Relaxed point defects in AgInS2 (I-42d)

Each is one defect in a periodic cell, named by the atoms that it adds and removes. Nearby atoms may have rearranged, and its site needn't be the most stable one. Unless it was free, the lattice is the bulk crystal's, which may come from another functional.

One S vacancy (Ag12In12S23, charge +2), relaxed in r2SCAN+rVV10:
47
Lattice="2.9341 -8.8023 -5.6305 2.9341 8.8023 -5.6305 8.8023 -2.9341 5.6305" pbc="T T T"
Ag 5.759 -3.311 -8.409
In 9.222 -0.642 -7.96
Ag 5.43 3.23 -8.032
S 7.183 -1.58 -7.1
S 4.409 1.263 -7.056
S 4.142 -4.445 -6.866
In 6.284 -5.254 -6.127
Ag 3.025 2.95 -5.76
Ag 8.831 -2.899 -5.656
In 5.838 5.862 -5.657
In 5.919 -0.026 -5.603
S 10.411 -1.499 -4.258
S 7.43 1.393 -4.295
S 4.47 -1.395 -4.162
S 4.516 4.344 -4.234
S 13.177 -4.558 -4.148
S 7.34 -4.394 -4.14
In 6.031 2.858 -2.934
Ag 8.771 -6.03 -2.79
In 11.72 -3.046 -2.841
In 5.842 -2.913 -2.809
Ag 8.879 -0.104 -2.799
Ag 2.874 0.076 -2.824
Ag 8.72 5.966 -2.791
S 10.126 -4.337 -1.48
S 10.296 1.525 -1.462
S 4.406 1.612 -1.497
S 10.246 -10.14 -1.415
S 4.408 -4.36 -1.409
S 1.476 -1.455 -1.389
S 7.292 -1.481 -1.418
S 7.348 4.317 -1.422
S 7.308 -7.484 -1.343
Ag 11.284 5.556 -0.314
Ag 5.891 0.136 -0.087
Ag 5.941 -5.795 0.01
In 8.772 -2.869 -0.019
In 8.819 2.877 -0.024
In 8.913 -8.727 0.121
Ag 11.647 -5.547 0.054
S 4.369 -1.406 1.268
S 10.257 -1.412 1.324
S 10.273 -7.188 1.429
S 7.364 -4.301 1.429
S 7.399 1.456 1.4
In 8.775 -5.769 2.814
In 8.821 -0.038 2.75

One S vacancy (Ag12In12S23, charge -2), relaxed in r2SCAN+rVV10:
47
Lattice="2.9341 -8.8023 -5.6305 2.9341 8.8023 -5.6305 8.8023 -2.9341 5.6305" pbc="T T T"
In 8.269 -0.091 -8.725
Ag 5.937 -2.694 -8.622
S 4.406 -4.241 -7.304
S 4.591 1.43 -7.186
S 7.319 -1.563 -6.813
Ag 3.037 2.819 -5.71
In 5.848 -0.049 -5.595
Ag 8.913 -3.063 -5.526
In 5.262 -5.797 -5.4
Ag 3.555 -8.265 -5.177
S 13.201 -4.212 -4.434
S 7.212 -4.435 -4.251
S 4.367 -1.445 -4.156
S 10.351 -1.423 -4.197
S 7.184 1.501 -4.171
S 4.45 4.382 -4.242
Ag 3.443 -6.197 -3.292
In 11.803 -2.919 -2.856
Ag 8.672 -5.897 -2.756
In 5.885 -2.955 -2.848
Ag 8.763 0.024 -2.801
Ag 2.934 0.057 -2.652
In 5.731 2.913 -2.691
S 7.219 -7.596 -1.552
S 4.372 -4.451 -1.528
S 10.282 -4.317 -1.464
S 7.386 4.309 -1.458
S 7.265 -1.502 -1.365
S 10.31 1.517 -1.399
S 10.447 -10.216 -1.3
S 1.453 -1.516 -1.274
S 4.2 1.697 -1.215
In 8.779 -8.78 -0.086
Ag 5.896 -5.989 -0.09
Ag 11.735 -5.929 -0.03
In 3.023 -3.013 -0.008
In 8.802 -2.927 -0.03
Ag 5.633 0 0.004
In 8.832 2.939 0.016
S 7.343 1.469 1.345
S 10.239 -7.41 1.434
S 7.434 -4.469 1.365
S 10.21 -1.468 1.39
S 4.336 -1.59 1.491
In 8.886 -5.867 2.84
In 8.799 0.074 2.786
Ag 6.031 -2.907 2.863

One S vacancy (Ag12In12S23, charge +1, atomic moments summing to 0.7 μB), relaxed in r2SCAN+rVV10:
47
Lattice="2.9341 -8.8023 -5.6305 2.9341 8.8023 -5.6305 8.8023 -2.9341 5.6305" pbc="T T T"
Ag 5.704 -3.277 -8.435
Ag 5.395 3.242 -8.037
In 9.395 -0.898 -7.804
S 7.127 -1.589 -7.095
S 4.39 1.273 -7.041
S 4.125 -4.478 -6.828
In 6.431 -5.063 -6.252
Ag 3.026 2.975 -5.744
Ag 8.775 -2.954 -5.619
Ag 2.913 -2.615 -5.566
In 5.91 -0.05 -5.614
S 10.404 -1.507 -4.273
S 7.421 1.4 -4.32
S 13.146 -4.535 -4.159
S 4.517 4.361 -4.231
S 7.329 -4.429 -4.075
S 4.469 -1.367 -4.104
In 6.016 2.836 -2.939
Ag 8.777 -6.053 -2.772
In 11.701 -3.026 -2.826
In 5.855 -2.912 -2.792
Ag 8.868 -0.102 -2.83
Ag 2.866 0.112 -2.783
S 10.288 1.521 -1.468
S 4.414 1.625 -1.475
S 10.232 -10.157 -1.419
S 7.29 -7.494 -1.373
S 4.405 -4.383 -1.429
S 10.151 -4.348 -1.449
S 1.457 -1.464 -1.397
S 7.313 -1.473 -1.41
S 7.353 4.31 -1.439
Ag 11.295 5.563 -0.308
Ag 5.907 0.163 -0.087
Ag 5.957 -5.806 -0.026
In 2.918 -2.945 -0.044
In 8.779 -2.874 -0.018
In 8.806 2.878 -0.034
In 8.888 -8.701 0.091
S 4.35 -1.365 1.177
S 10.252 -1.408 1.33
S 10.257 -7.176 1.416
S 7.352 -4.298 1.423
S 7.419 1.456 1.412
In 8.76 -5.769 2.81
Ag 5.748 -2.816 2.772
In 8.831 -0.037 2.783

One S vacancy (Ag12In12S23, charge -1, atomic moments summing to 0.7 μB), relaxed in r2SCAN+rVV10:
47
Lattice="2.9341 -8.8023 -5.6305 2.9341 8.8023 -5.6305 8.8023 -2.9341 5.6305" pbc="T T T"
In 8.398 0.046 -8.645
Ag 5.894 -2.79 -8.519
S 4.395 -4.35 -7.176
S 4.586 1.453 -7.199
S 7.332 -1.472 -6.9
Ag 3.036 2.838 -5.712
Ag 8.794 2.852 -5.696
Ag 8.833 -3.044 -5.572
In 5.841 -0.012 -5.603
In 5.918 5.796 -5.635
In 5.369 -5.941 -5.44
Ag 3.546 -8.301 -5.21
S 13.251 -4.238 -4.37
S 7.135 -4.452 -4.289
S 4.373 -1.435 -4.194
S 10.327 -1.448 -4.225
S 7.193 1.502 -4.166
S 4.442 4.379 -4.22
Ag 3.469 -6.291 -3.273
In 11.8 -2.906 -2.863
Ag 8.695 -5.862 -2.832
In 5.842 -2.948 -2.85
Ag 8.769 0.013 -2.8
Ag 2.898 0.04 -2.699
In 5.754 2.921 -2.689
S 7.259 -7.514 -1.526
S 4.335 -4.444 -1.538
S 10.284 -4.316 -1.48
S 7.262 -1.52 -1.389
S 10.31 1.52 -1.411
S 7.38 4.331 -1.435
S 10.436 -10.23 -1.296
S 1.434 -1.494 -1.262
S 4.234 1.621 -1.243
In 8.788 -8.788 -0.062
Ag 11.693 -5.914 -0.017
In 8.797 -2.934 -0.044
Ag 5.716 -0.001 0.044
In 8.871 2.966 0.003
S 7.425 -4.454 1.374
S 10.21 -1.466 1.369
S 7.387 1.495 1.354
S 10.266 -7.439 1.465
S 4.274 -1.524 1.487
In 8.88 -5.865 2.834
Ag 5.99 -2.879 2.839
In 8.797 0.042 2.78

One In vacancy (Ag12In11S24, charge -3), relaxed in r2SCAN+rVV10:
47
Lattice="2.9341 -8.8023 -5.6305 2.9341 8.8023 -5.6305 8.8023 -2.9341 5.6305" pbc="T T T"
Ag 5.862 0.005 -11.183
In 8.706 -0.097 -8.375
Ag 6.039 -2.835 -8.299
Ag 5.74 2.853 -8.307
S 4.388 -4.432 -7.035
S 7.2 -1.171 -6.897
S 4.526 1.235 -6.89
Ag 8.644 -2.828 -5.797
Ag 3.052 2.846 -5.764
In 5.887 -5.852 -5.641
In 11.679 -0.002 -5.622
In 5.877 5.812 -5.633
Ag 3.015 -2.812 -5.47
Ag 8.735 2.812 -5.486
S 4.66 -1.348 -4.376
S 7.102 1.341 -4.379
S 4.484 -7.296 -4.208
S 7.275 -4.387 -4.221
S 13.132 -4.423 -4.17
S 10.309 -1.51 -4.241
S 4.442 4.404 -4.201
Ag 8.709 0.111 -2.956
In 5.76 -2.855 -2.906
Ag 3.043 -0.171 -2.934
In 5.96 2.835 -2.932
Ag 8.808 -5.85 -2.819
In 11.746 2.91 -2.806
Ag 8.76 5.846 -2.814
In 11.827 -2.804 -2.726
S 4.369 1.548 -1.46
S 10.26 -10.205 -1.407
S 7.339 -7.399 -1.447
S 4.437 -4.363 -1.407
S 10.295 -4.339 -1.426
S 7.362 -1.555 -1.441
S 1.466 -1.53 -1.395
S 10.259 1.514 -1.401
S 7.283 4.329 -1.387
Ag 5.871 0.011 -0.083
In 8.823 -2.942 -0.027
In 8.812 2.973 -0.001
S 10.215 -7.343 1.388
S 7.408 -4.418 1.401
S 4.333 -1.451 1.372
S 10.225 -1.479 1.414
S 7.409 1.45 1.389
In 8.831 -0.004 2.819

One interstitial S atom (Ag12In12S25, charge -2), loosely relaxed in r2SCAN+rVV10:
49
Lattice="2.9341 -8.8023 -5.6305 2.9341 8.8023 -5.6305 8.8023 -2.9341 5.6305" pbc="T T T"
Ag 5.897 0.036 -11.033
In 8.856 -0.025 -8.408
Ag 5.794 -2.929 -8.323
S 7.383 -1.371 -6.962
S 4.389 1.456 -7.022
S 4.499 -4.215 -6.576
Ag 8.767 2.833 -5.661
Ag 8.918 -2.986 -5.579
In 5.901 0.103 -5.607
In 5.812 5.81 -5.586
In 6.194 -5.762 -5.485
S 4.525 -1.501 -4.324
S 4.628 -7.266 -4.163
S 13.096 -4.441 -4.21
S 10.405 -1.359 -4.214
S 7.186 1.573 -4.114
S 4.415 4.414 -4.146
S 7.454 -4.3 -3.933
Ag 9.139 -6.337 -2.964
Ag 2.873 -0.451 -2.863
Ag 2.961 -5.89 -2.832
In 5.871 -2.864 -2.773
In 11.764 -2.916 -2.829
Ag 8.734 -0.017 -2.786
In 11.614 2.922 -2.816
In 5.814 3.053 -2.549
S 3.318 1.877 -2.056
S 10.117 -4.308 -1.625
S 7.59 4.693 -1.582
S 10.591 -10.118 -1.36
S 7.434 -7.419 -1.404
S 4.388 -4.318 -1.399
S 10.17 1.569 -1.38
S 1.328 -1.605 -1.309
S 7.136 -1.345 -1.312
Ag 4.83 -0.005 -0.677
In 8.658 -2.912 -0.167
S 5.892 2.196 -0.229
Ag 11.461 -5.65 -0.052
In 8.981 -8.814 -0.037
In 8.526 2.932 0.017
Ag 11.611 0.043 0.071
S 10.272 -1.788 1.211
S 7.351 -4.423 1.314
S 4.335 -1.446 1.326
S 10.223 -7.274 1.464
S 8.041 1.118 1.648
Ag 6.193 -2.622 2.716
In 9.616 -0.109 3.06

One interstitial S atom (Ag12In12S25, charge -1, atomic moments summing to 0.7 μB), relaxed in r2SCAN+rVV10:
49
Lattice="2.9341 -8.8023 -5.6305 2.9341 8.8023 -5.6305 8.8023 -2.9341 5.6305" pbc="T T T"
Ag 5.944 -2.882 -8.286
S 7.455 -1.302 -6.95
S 4.425 1.492 -6.968
S 4.497 -4.362 -6.816
Ag 8.801 2.826 -5.688
In 6.11 -5.814 -5.589
In 5.939 0.113 -5.573
Ag 2.991 -8.683 -5.543
Ag 8.907 -2.962 -5.549
Ag 2.926 2.977 -5.454
In 5.809 5.776 -5.541
S 4.527 -1.566 -4.436
S 4.595 -7.26 -4.219
S 10.397 -1.362 -4.192
S 13.255 -4.313 -4.11
S 7.285 1.543 -4.087
S 7.285 -4.172 -4.023
S 4.499 4.392 -4.04
Ag 8.991 -5.903 -3.164
Ag 2.81 -0.621 -2.952
In 5.95 -8.765 -2.819
Ag 2.989 -5.89 -2.82
In 11.78 -2.854 -2.768
In 11.688 2.875 -2.839
In 5.81 -2.784 -2.705
Ag 8.778 -0.033 -2.718
In 5.88 2.905 -2.491
S 3.667 1.627 -2.21
S 7.476 -7.334 -1.488
S 10.142 -4.239 -1.529
S 10.404 -10.157 -1.427
S 4.386 -4.32 -1.372
S 7.549 4.503 -1.412
S 1.331 -1.639 -1.29
S 10.294 1.513 -1.347
S 7.147 -1.304 -1.249
Ag 4.792 -0.138 -0.749
In 8.883 -8.778 -0.053
Ag 11.511 -5.774 -0.123
In 8.647 -2.874 -0.064
S 5.53 2.114 0.028
In 8.912 3.031 0.073
S 4.336 -1.472 1.348
S 10.255 -7.327 1.417
S 7.372 -4.459 1.351
S 10.239 -1.672 1.352
S 7.85 1.365 1.526
Ag 6.019 -2.806 2.728
In 9.213 -0.057 2.942

One interstitial Ag atom (Ag13In12S24, charge +1), relaxed in r2SCAN+rVV10:
49
Lattice="2.9341 -8.8023 -5.6305 2.9341 8.8023 -5.6305 8.8023 -2.9341 5.6305" pbc="T T T"
Ag 5.828 0.017 -11.186
Ag 5.629 -2.913 -8.496
In 8.71 0.005 -8.423
S 4.709 1.068 -7.439
S 7.341 -1.595 -7.119
S 4.334 -4.472 -7.019
Ag 4.569 2.883 -5.971
In 5.905 -0.216 -5.67
In 5.845 -5.852 -5.625
Ag 8.792 -2.995 -5.6
In 11.623 -0.01 -5.581
Ag 8.767 2.952 -5.557
S 13.002 -4.397 -4.301
S 7.204 1.405 -4.294
S 4.428 -7.3 -4.223
S 7.246 -4.409 -4.193
S 4.405 -1.496 -4.213
S 10.21 -1.473 -4.185
S 4.536 4.498 -4.191
Ag 2.998 -5.647 -2.907
In 11.568 -3 -2.836
In 5.861 -2.921 -2.805
Ag 2.904 -0.002 -2.842
Ag 8.692 -0.005 -2.806
In 5.862 2.845 -2.801
In 11.662 3.001 -2.792
Ag 8.74 5.911 -2.795
Ag 8.68 -5.846 -2.674
S 10.128 1.579 -1.459
S 7.256 4.348 -1.466
S 7.221 -7.412 -1.35
S 4.398 -4.284 -1.351
S 1.4 -1.464 -1.398
S 7.255 -1.479 -1.368
S 4.331 1.525 -1.427
S 10.166 -10.227 -1.318
S 10.206 -4.34 -1.314
In 8.73 -2.874 0.021
In 2.971 -2.762 -0.034
Ag 5.831 0.091 0.027
In 8.634 2.939 -0.016
Ag 11.681 -5.923 0.05
Ag 10.979 0.75 0.706
S 10.082 -7.311 1.434
S 7.328 -4.343 1.429
S 4.335 -1.382 1.441
S 10.106 -1.434 1.503
S 7.284 1.522 1.493
In 8.637 0.005 2.911

One interstitial In atom (Ag12In13S24, charge +3), loosely relaxed in r2SCAN+rVV10:
49
Lattice="2.9341 -8.8023 -5.6305 2.9341 8.8023 -5.6305 8.8023 -2.9341 5.6305" pbc="T T T"
Ag 5.933 -0.136 -11.066
Ag 6.282 -2.352 -8.824
S 4.36 -4.588 -7.242
S 4.492 1.364 -7.078
S 7.488 -1.305 -7.01
In 5.905 -5.911 -5.688
In 5.921 -0.037 -5.599
In 11.615 0.027 -5.505
Ag 8.727 -2.84 -5.398
Ag 3.133 2.399 -5.336
S 4.411 4.444 -4.384
S 4.488 -1.577 -4.316
S 4.439 -7.274 -4.24
S 7.293 -4.503 -4.224
S 12.947 -4.448 -4.249
S 7.284 1.497 -4.205
S 10.233 -1.39 -4.044
Ag 3.018 -0.064 -2.953
In 5.946 -8.666 -2.851
Ag 8.975 -5.957 -2.938
In 5.756 2.894 -2.891
Ag 2.954 -5.796 -2.796
In 5.891 -2.998 -2.844
In 11.641 -2.896 -2.703
Ag 8.726 0.123 -2.626
S 6.994 4.598 -1.587
S 7.455 -7.33 -1.443
S 4.446 -4.369 -1.379
S 10.265 -4.411 -1.373
S 7.308 -1.57 -1.403
S 1.484 -1.438 -1.425
S 4.408 1.45 -1.449
S 10.207 1.691 -1.239
S 10.05 -10.45 -1.134
In 8.486 3.274 -0.314
Ag 11.778 -5.99 -0.085
In 3.051 -2.809 -0.129
Ag 5.924 -5.932 -0.014
In 8.696 -3.059 -0.042
Ag 6.013 0.105 0.014
S 4.378 -1.356 1.349
S 10.219 -7.338 1.417
S 7.72 1.43 1.371
In 10.446 1.529 1.405
S 7.348 -4.455 1.476
S 10.044 -1.547 1.489
Ag 5.819 -2.9 2.708
In 8.876 -5.841 2.833
In 8.528 -0.349 3.1

One interstitial In atom (Ag12In13S24, charge +1), loosely relaxed in r2SCAN+rVV10:
49
Lattice="2.9341 -8.8023 -5.6305 2.9341 8.8023 -5.6305 8.8023 -2.9341 5.6305" pbc="T T T"
Ag 5.309 -2.566 -8.009
S 4.526 1.326 -7.181
S 7.347 -1.479 -7.118
S 4.202 -4.419 -6.734
Ag 8.842 -2.909 -5.653
In 6.013 0 -5.655
Ag 8.617 2.862 -5.69
In 5.859 -5.829 -5.569
Ag 2.977 1.605 -5.387
S 4.825 3.944 -4.799
In 2.336 4.248 -4.383
S 7.347 -4.373 -4.258
S 13.063 -4.32 -4.348
S 4.527 -1.419 -4.273
S 4.437 -7.332 -4.228
S 10.292 -1.42 -4.243
S 7.393 1.334 -4.127
In 5.854 -8.818 -2.876
Ag 2.969 -5.76 -2.875
In 5.948 -2.889 -2.891
In 11.67 -2.909 -2.874
In 5.925 2.889 -2.867
Ag 8.729 -5.892 -2.772
Ag 3.051 -0.062 -2.796
Ag 8.96 -0.037 -2.629
S 7.289 4.449 -1.554
S 4.481 -4.278 -1.517
S 10.212 -4.309 -1.45
S 4.345 1.628 -1.455
S 10.228 -10.105 -1.44
S 7.249 -7.396 -1.422
S 1.445 -1.483 -1.397
S 7.305 -1.468 -1.397
S 10.298 1.62 -1.322
Ag 11.703 -11.627 -0.069
In 3.014 -2.873 -0.119
Ag 5.759 0.046 -0.06
In 8.619 3.024 -0.088
In 8.756 -8.745 -0.016
In 8.628 -3.026 -0.048
Ag 11.559 -5.67 0.162
S 7.259 -4.51 1.349
S 7.272 1.529 1.344
S 10.141 -7.308 1.437
S 4.345 -1.475 1.383
S 9.914 -1.755 1.654
In 8.773 -5.799 2.804
Ag 5.981 -2.875 2.758
In 8.745 0.177 2.822

One interstitial In atom (Ag12In13S24, charge +2, atomic moments summing to 0.7 μB), loosely relaxed in r2SCAN+rVV10:
49
Lattice="2.9341 -8.8023 -5.6305 2.9341 8.8023 -5.6305 8.8023 -2.9341 5.6305" pbc="T T T"
Ag 5.394 -2.571 -8.147
S 4.573 1.301 -7.19
S 7.358 -1.485 -7.118
S 4.314 -4.467 -6.951
In 5.886 -5.867 -5.587
Ag 8.834 -2.898 -5.626
In 6.022 -0.034 -5.633
In 11.637 0.045 -5.596
Ag 8.659 2.889 -5.65
Ag 3.017 1.648 -5.429
S 4.768 4.017 -4.733
In 2.326 4.255 -4.46
S 13.065 -4.318 -4.38
S 7.319 -4.374 -4.267
S 4.504 -1.451 -4.286
S 4.432 -7.303 -4.221
S 10.274 -1.441 -4.183
S 7.392 1.35 -4.13
In 5.85 -8.793 -2.865
Ag 2.976 -5.738 -2.85
In 5.927 -2.902 -2.872
Ag 2.985 -0.049 -2.889
In 11.686 -2.926 -2.844
In 5.903 2.858 -2.849
Ag 8.706 -5.844 -2.742
Ag 8.912 -0.038 -2.618
S 7.244 4.458 -1.565
S 4.474 -4.286 -1.468
S 4.331 1.567 -1.478
S 10.159 -10.184 -1.363
S 7.255 -7.387 -1.405
S 10.248 -4.325 -1.405
S 1.457 -1.471 -1.413
S 7.291 -1.489 -1.371
S 10.26 1.615 -1.281
In 3.035 -2.826 -0.115
In 8.569 3.072 -0.092
Ag 11.757 -11.64 -0.049
In 8.662 -3.012 -0.032
Ag 5.784 0.068 -0.047
Ag 11.666 -5.806 0.064
S 10.167 -7.323 1.414
S 7.318 -4.499 1.391
S 4.354 -1.442 1.397
S 7.27 1.561 1.37
S 9.932 -1.564 1.602
Ag 5.945 -2.899 2.729
In 8.818 -5.83 2.821
In 8.556 0.128 2.904

S in place of one Ag atom (Ag11In12S25, charge +1), loosely relaxed in r2SCAN+rVV10:
48
Lattice="2.9341 -8.8023 -5.6305 2.9341 8.8023 -5.6305 8.8023 -2.9341 5.6305" pbc="T T T"
Ag 5.787 -2.876 -8.665
In 8.732 -0.13 -8.476
Ag 5.709 2.978 -8.379
S 4.419 -4.351 -7.09
S 7.231 -1.454 -7.103
S 4.347 1.339 -7.071
In 5.951 -5.738 -5.772
Ag 8.765 -2.934 -5.729
Ag 2.918 -2.951 -5.601
In 5.837 -0.011 -5.641
In 5.974 5.688 -5.586
In 11.517 0.068 -5.463
S 4.336 -7.213 -4.408
S 13.081 -4.341 -4.359
S 7.285 1.433 -4.258
S 7.312 -4.415 -4.227
S 4.478 -1.514 -4.231
S 10.208 -1.526 -4.179
S 4.453 4.333 -4.215
Ag 8.807 -5.889 -2.801
In 5.88 -2.967 -2.815
In 11.689 -3.037 -2.844
Ag 2.978 -0.048 -2.816
In 5.892 2.886 -2.831
Ag 8.733 0.001 -2.749
In 11.735 2.95 -2.673
S 7.254 -7.438 -1.485
S 4.472 -4.486 -1.441
S 10.227 -4.382 -1.371
S 1.661 -1.653 -1.364
S 7.303 -1.571 -1.366
S 4.412 1.502 -1.406
S 10.235 1.496 -1.369
S 7.333 4.33 -1.441
S 10.397 -9.996 -1.216
S 0.385 0.652 -0.407
In 8.782 -2.963 0.037
Ag 5.805 -0.071 0.013
Ag 11.732 -0.05 -0.014
In 8.744 2.915 0.018
Ag 5.976 -5.864 0.095
S 10.127 -7.294 1.416
S 10.231 -1.518 1.433
S 7.334 1.413 1.396
S 7.397 -4.366 1.544
S 4.378 -1.556 1.48
In 8.915 0.092 2.721
Ag 6.006 -2.825 3.045

S in place of one In atom (Ag12In11S25, charge +1), loosely relaxed in r2SCAN+rVV10:
48
Lattice="2.9341 -8.8023 -5.6305 2.9341 8.8023 -5.6305 8.8023 -2.9341 5.6305" pbc="T T T"
Ag 5.933 -2.918 -8.373
In 8.784 0.004 -8.385
Ag 5.833 2.909 -8.358
S 4.415 -4.479 -7.031
S 7.342 -1.445 -6.89
S 4.423 1.401 -6.926
S 5.861 -0.034 -5.679
In 5.852 -5.922 -5.626
Ag 8.93 -2.969 -5.602
Ag 2.933 -2.948 -5.624
Ag 8.721 2.944 -5.65
Ag 2.955 8.777 -5.623
S 4.551 -1.4 -4.396
S 7.286 -4.422 -4.263
S 7.184 1.416 -4.343
S 4.436 -7.351 -4.174
S 13.174 -4.423 -4.197
S 10.37 -1.455 -4.17
S 4.447 4.427 -4.247
In 5.928 -2.919 -2.865
Ag 2.998 -0.032 -2.926
Ag 8.746 0.072 -2.895
Ag 8.781 -5.867 -2.795
In 11.765 -2.961 -2.785
In 5.811 2.92 -2.836
Ag 8.824 5.862 -2.795
S 4.395 -4.264 -1.458
S 1.49 -1.486 -1.469
S 10.251 1.528 -1.45
S 10.281 -10.222 -1.392
S 7.332 -7.398 -1.363
S 10.26 -4.335 -1.395
S 7.314 -1.473 -1.433
S 4.393 1.479 -1.421
S 7.347 4.286 -1.45
In 8.834 -8.806 0.015
In 2.924 -2.885 -0.018
In 8.761 -2.918 -0.025
Ag 11.693 0.016 -0.004
In 8.81 2.916 0.017
Ag 5.837 -0.022 0.075
S 10.244 -7.342 1.441
S 7.359 -4.415 1.37
S 10.183 -1.474 1.394
S 7.385 1.469 1.423
S 4.307 -1.478 1.469
In 8.796 -5.847 2.793
In 8.795 -0.004 2.822

S in place of one In atom (Ag12In11S25, charge +2, atomic moments summing to 0.7 μB), loosely relaxed in r2SCAN+rVV10:
48
Lattice="2.9341 -8.8023 -5.6305 2.9341 8.8023 -5.6305 8.8023 -2.9341 5.6305" pbc="T T T"
Ag 5.899 2.886 -8.386
Ag 5.949 -2.743 -8.331
S 4.439 -4.432 -7.06
S 7.429 -1.375 -6.915
S 4.566 1.392 -6.825
S 5.816 0.183 -5.679
In 5.855 -5.858 -5.607
Ag 8.917 -2.984 -5.611
In 11.791 -0.071 -5.637
Ag 3.033 -3.044 -5.487
S 7.035 1.432 -4.554
S 13.185 -4.422 -4.26
S 4.461 -7.362 -4.2
S 7.27 -4.375 -4.224
S 4.378 4.475 -4.223
S 4.288 -1.485 -4.077
S 10.394 -1.483 -4.138
Ag 8.63 0.06 -3.018
In 5.911 -8.817 -2.812
Ag 8.795 -5.814 -2.789
In 11.75 -3.055 -2.788
In 5.838 -2.928 -2.805
Ag 2.809 -0.019 -2.787
In 5.698 2.969 -2.798
S 7.341 -1.491 -1.461
S 10.181 1.479 -1.547
S 7.336 4.295 -1.507
S 10.32 -10.238 -1.437
S 7.405 -7.44 -1.399
S 4.408 -4.371 -1.366
S 1.436 -1.572 -1.398
S 4.364 1.484 -1.393
S 10.331 -4.394 -1.32
Ag 5.965 -5.886 -0.085
In 2.961 -2.931 0.013
In 8.795 -2.915 -0.048
Ag 0.03 -0.007 -0.021
Ag 5.899 -0.006 0.014
Ag 11.645 0.108 0.008
In 8.794 2.899 -0.037
S 7.407 -4.409 1.368
S 4.372 -1.473 1.401
S 10.207 -1.448 1.375
S 7.376 1.503 1.414
S 10.248 -7.422 1.451
In 8.8 -5.895 2.763
Ag 5.903 -2.938 2.8
In 8.809 0.041 2.802

Ag in place of one S atom (Ag13In12S23, charge +1), relaxed in r2SCAN+rVV10:
48
Lattice="2.9341 -8.8023 -5.6305 2.9341 8.8023 -5.6305 8.8023 -2.9341 5.6305" pbc="T T T"
Ag 5.912 -3.046 -8.247
S 4.672 1.313 -7.351
S 7.406 -1.413 -7.028
S 4.477 -4.648 -6.915
Ag 3.186 2.843 -5.879
Ag 3.088 -2.908 -5.789
In 11.686 -0.013 -5.662
Ag 8.726 -3.091 -5.628
In 5.926 -0.037 -5.608
Ag 8.835 2.865 -5.519
In 5.842 5.876 -5.505
In 5.649 -6.196 -5.305
S 10.306 -1.523 -4.287
S 7.142 -4.478 -4.223
S 4.432 -1.434 -4.226
S 7.207 1.487 -4.162
S 4.412 4.333 -4.199
S 13.18 -4.568 -4.141
Ag 3.645 -7.373 -3.768
In 5.846 -8.72 -2.868
Ag 8.795 -5.842 -2.87
In 11.72 -2.986 -2.901
Ag 8.835 0.012 -2.871
In 5.859 -2.909 -2.819
Ag 2.929 0.086 -2.807
In 5.758 2.885 -2.683
Ag 8.792 5.877 -2.726
Ag 2.558 -5.149 -2.496
S 10.326 -10.172 -1.389
S 7.325 -7.36 -1.421
S 10.296 -4.346 -1.438
S 1.514 -1.524 -1.4
S 7.373 -1.518 -1.449
S 10.342 1.484 -1.446
S 7.36 4.267 -1.376
S 4.465 -4.291 -1.271
S 4.336 1.465 -1.237
Ag 11.422 5.585 -0.217
In 8.84 -2.913 -0.034
Ag 5.925 -0.072 0.026
In 8.826 2.815 -0.005
S 10.143 -7.198 1.251
S 10.319 -1.423 1.281
S 7.381 -4.313 1.406
S 4.343 -1.458 1.481
S 7.418 1.416 1.452
In 8.77 -5.794 2.795
In 8.919 -0.025 2.782

Ag in place of one S atom (Ag13In12S23, charge +3), relaxed in r2SCAN+rVV10:
48
Lattice="2.9341 -8.8023 -5.6305 2.9341 8.8023 -5.6305 8.8023 -2.9341 5.6305" pbc="T T T"
Ag 6.177 0.017 -8.777
Ag 5.801 -3.262 -8.405
Ag 5.509 3.1 -8.085
In 9.233 -0.482 -8.033
S 4.441 1.181 -7.102
S 7.291 -1.539 -7.009
S 4.165 -4.385 -6.889
In 6.224 -5.316 -6.089
Ag 3.084 2.95 -5.788
Ag 8.907 -3.147 -5.522
In 5.915 -0.032 -5.459
S 10.345 -1.445 -4.311
S 7.425 1.475 -4.295
S 4.501 4.375 -4.246
S 13.089 -4.527 -4.149
S 7.274 -4.428 -4.113
S 4.425 -1.399 -4.115
In 11.554 -3.014 -2.87
In 6.009 2.917 -2.917
Ag 8.825 -6.007 -2.834
In 5.834 -2.9 -2.77
Ag 8.842 -0.051 -2.806
Ag 2.824 0.104 -2.775
S 10.348 1.506 -1.496
S 4.417 1.619 -1.495
S 7.411 4.366 -1.484
S 10.302 -10.095 -1.428
S 4.377 -4.361 -1.416
S 10.104 -4.338 -1.439
S 7.297 -1.459 -1.423
S 1.45 -1.433 -1.356
S 7.343 -7.391 -1.345
Ag 11.269 5.613 -0.261
Ag 5.916 0.159 -0.078
In 8.829 2.854 -0.129
Ag 5.961 -5.727 0.004
In 2.904 -2.925 -0.03
In 8.764 -2.832 0
In 8.916 -8.714 0.085
Ag 11.628 -5.558 0.089
S 4.391 -1.39 1.262
S 10.305 -1.384 1.29
S 10.296 -7.227 1.443
S 7.392 -4.29 1.438
S 7.445 1.489 1.371
In 8.882 0.004 2.72
In 8.814 -5.769 2.796
Ag 5.88 -2.77 2.809
